Relaxed crystal structures

Lu3Ga5O12 (Ia-3d), relaxed in r2SCAN+rVV10:
{"group": "Ia-3d", "cell": {"a": 12.137}, "sites": [["Lu", "24c", 0.125, 0, 0.25], ["Ga", "16a", 0, 0, 0], ["Ga", "24d", 0.375, 0, 0.25], ["O", "96h", 0.0267, 0.0574, 0.6504]]}

GaBO3 (R-3c), relaxed in r2SCAN+rVV10:
{"group": "R-3c", "cell": {"a": 4.566, "c": 14.136}, "sites": [["Ga", "6b", 0, 0, 0], ["B", "6a", 0, 0, 0.25], ["O", "18e", 0.3014, 0, 0.25]]}

Ga2OSe2 (Cmc21), relaxed in r2SCAN+rVV10:
{"group": "Cmc2_1", "cell": {"a": 10.876, "b": 6.395, "c": 6.174}, "sites": [["Ga", "8b", 0.1454, 0.3264, 0.5], ["Se", "8b", 0.1555, 0.3032, 0.897], ["O", "4a", 0, 0.2293, 0.409]]}

Ga3OCl5 (P-1), relaxed in r2SCAN+rVV10:
{"group": "P-1", "cell": {"a": 8.298, "b": 9.401, "c": 6.281, "alpha": 92.68, "beta": 73.12, "gamma": 107.58}, "sites": [["Ga", "2i", 0.1384, 0.9591, 0.0361], ["Ga", "2i", 0.2202, 0.3254, 1.0054], ["Ga", "2i", 0.6405, 0.3044, 0.5908], ["O", "2i", 0.0694, 0.1329, 1.0449], ["Cl", "2i", 0.1361, 0.8814, 0.3532], ["Cl", "2i", 0.3721, 0.9663, 0.7678], ["Cl", "2i", 0.0905, 0.4689, 0.2221], ["Cl", "2i", 0.2919, 0.3824, 0.6507], ["Cl", "2i", 0.4551, 0.3045, 1.0779]]}

Ga3OCl5 (P-1), relaxed in r2SCAN:
{"group": "P-1", "cell": {"a": 8.508, "b": 9.486, "c": 6.543, "alpha": 92.95, "beta": 72.69, "gamma": 107.3}, "sites": [["Ga", "2i", 0.1373, 0.9571, 0.0235], ["Ga", "2i", 0.2203, 0.3215, 0.0021], ["Ga", "2i", 0.6359, 0.3041, 0.6208], ["O", "2i", 0.0724, 0.1317, 0.0381], ["Cl", "2i", 0.143, 0.8803, 0.3238], ["Cl", "2i", 0.3602, 0.9621, 0.7562], ["Cl", "2i", 0.0974, 0.4645, 0.2183], ["Cl", "2i", 0.2971, 0.3861, 0.6638], ["Cl", "2i", 0.4492, 0.2988, 0.0718]]}

Ga2OF4 (P-1), relaxed in r2SCAN+rVV10:
{"group": "P-1", "cell": {"a": 6.519, "b": 4.683, "c": 5.28, "alpha": 87.32, "beta": 101.65, "gamma": 70.47}, "sites": [["Ga", "2i", 0.3019, 0.1169, 0.3024], ["Ga", "2i", 0.2801, 0.6273, 0.77], ["O", "2i", 0.596, 0.127, 0.3722], ["F", "2i", 0.5982, 0.2796, 0.8761], ["F", "2i", 0.0091, 0.096, 0.243], ["F", "2i", 0.2123, 0.3321, 0.9615], ["F", "2i", 0.1922, 0.4845, 0.4564]]}

Ga2OCl4 (P-1), relaxed in r2SCAN+rVV10:
{"group": "P-1", "cell": {"a": 7.83, "b": 6.853, "c": 6.356, "alpha": 91.34, "beta": 78.74, "gamma": 78.98}, "sites": [["Ga", "2i", 0.8756, 0.0507, 0.1944], ["Ga", "2i", 0.2804, 0.1441, 0.215], ["O", "2i", 0.119, 0.0513, 0.0833], ["Cl", "2i", 0.1069, 0.1965, 0.5798], ["Cl", "2i", 0.4973, 0.9067, 0.2434], ["Cl", "2i", 0.2895, 0.4465, 0.1713], ["Cl", "2i", 0.7199, 0.3284, 0.3187]]}

Ga3OCl4 (P-1), relaxed in r2SCAN+rVV10:
{"group": "P-1", "cell": {"a": 9.077, "b": 6.228, "c": 7.629, "alpha": 71.2, "beta": 80.01, "gamma": 67.65}, "sites": [["Ga", "2i", 0.1461, 0.0045, 0.0205], ["Ga", "2i", 0.8991, 0.9952, 0.4173], ["Ga", "2i", 0.4458, 0.0908, 0.2653], ["O", "2i", 0.9589, 0.9978, 0.1686], ["Cl", "2i", 0.2054, 0.3229, 0.9749], ["Cl", "2i", 0.3567, 0.6951, 0.1136], ["Cl", "2i", 0.658, 0.2852, 0.4067], ["Cl", "2i", 0.8077, 0.6827, 0.5303]]}

Ga3OBr5 (P-1), relaxed in r2SCAN+rVV10:
{"group": "P-1", "cell": {"a": 8.733, "b": 9.665, "c": 6.754, "alpha": 93.16, "beta": 72.91, "gamma": 107.84}, "sites": [["Ga", "2i", 0.1324, 0.9575, 0.0271], ["Ga", "2i", 0.216, 0.3173, 0.0029], ["Ga", "2i", 0.6308, 0.3033, 0.6292], ["O", "2i", 0.0715, 0.1294, 0.0368], ["Br", "2i", 0.1408, 0.8849, 0.3404], ["Br", "2i", 0.3632, 0.9591, 0.7518], ["Br", "2i", 0.0825, 0.4637, 0.2248], ["Br", "2i", 0.2942, 0.3789, 0.6512], ["Br", "2i", 0.4527, 0.2973, 0.0831]]}

Ga4(O2)F10 (C2/m), relaxed in r2SCAN+rVV10:
{"group": "C2/m", "cell": {"a": 6.931, "b": 7.186, "c": 7.431, "beta": 86.98}, "sites": [["Ga", "4e", 0.25, 0.25, 0], ["Ga", "4f", 0.25, 0.25, 0.5], ["O", "4i", 0.0995, 0, 0.0382], ["F", "4g", 0, 0.345, 0], ["F", "8j", 0.2488, 0.2934, 0.2499], ["F", "4i", 0.3243, 0, 0.4495], ["F", "4h", 0, 0.172, 0.5]]}

Ga3OCl5 (P21/c), relaxed in r2SCAN+rVV10:
{"group": "P2_1/c", "cell": {"a": 8.723, "b": 6.074, "c": 18.534, "beta": 107.33}, "sites": [["Ga", "4e", 0.9134, 0.096, 0.0437], ["Ga", "4e", 0.3015, 0.1258, 0.1303], ["Ga", "4e", 0.7839, 0.3656, 0.1959], ["O", "4e", 0.1295, 0.0599, 0.0474], ["Cl", "4e", 0.8192, 0.4233, 0.0315], ["Cl", "4e", 0.8531, 0.9208, 0.1335], ["Cl", "4e", 0.4878, 0.2803, 0.0912], ["Cl", "4e", 0.3948, 0.8246, 0.1918], ["Cl", "4e", 0.1865, 0.3274, 0.1964]]}

Ga3OCl5 (P-1), relaxed in r2SCAN+rVV10:
{"group": "P-1", "cell": {"a": 9.855, "b": 8.446, "c": 6.556, "alpha": 111.04, "beta": 71.75, "gamma": 86.65}, "sites": [["Ga", "2i", 0.0685, 0.1276, 0.9458], ["Ga", "2i", 0.3009, 0.773, 0.8399], ["Ga", "2i", 0.3785, 0.3156, 0.7696], ["O", "2i", 0.1215, 0.9117, 0.9513], ["Cl", "2i", 0.1163, 0.3412, 0.1948], ["Cl", "2i", 0.1461, 0.1366, 0.6057], ["Cl", "2i", 0.3242, 0.6966, 0.1122], ["Cl", "2i", 0.3096, 0.5391, 0.5449], ["Cl", "2i", 0.4594, 0.9247, 0.7361]]}

Ga3OCl5 (P-1), relaxed in r2SCAN+rVV10:
{"group": "P-1", "cell": {"a": 9.177, "b": 6.228, "c": 9.58, "alpha": 102.54, "beta": 111.7, "gamma": 65.04}, "sites": [["Ga", "2i", 0.9053, 0.0534, 0.0966], ["Ga", "2i", 0.2995, 0.0291, 0.273], ["Ga", "2i", 0.7467, 0.2539, 0.423], ["O", "2i", 0.1134, 0.0546, 0.1053], ["Cl", "2i", 0.715, 0.3936, 0.1254], ["Cl", "2i", 0.9431, 0.7961, 0.2377], ["Cl", "2i", 0.4782, 0.0881, 0.2049], ["Cl", "2i", 0.4086, 0.6641, 0.343], ["Cl", "2i", 0.1935, 0.2552, 0.4478]]}
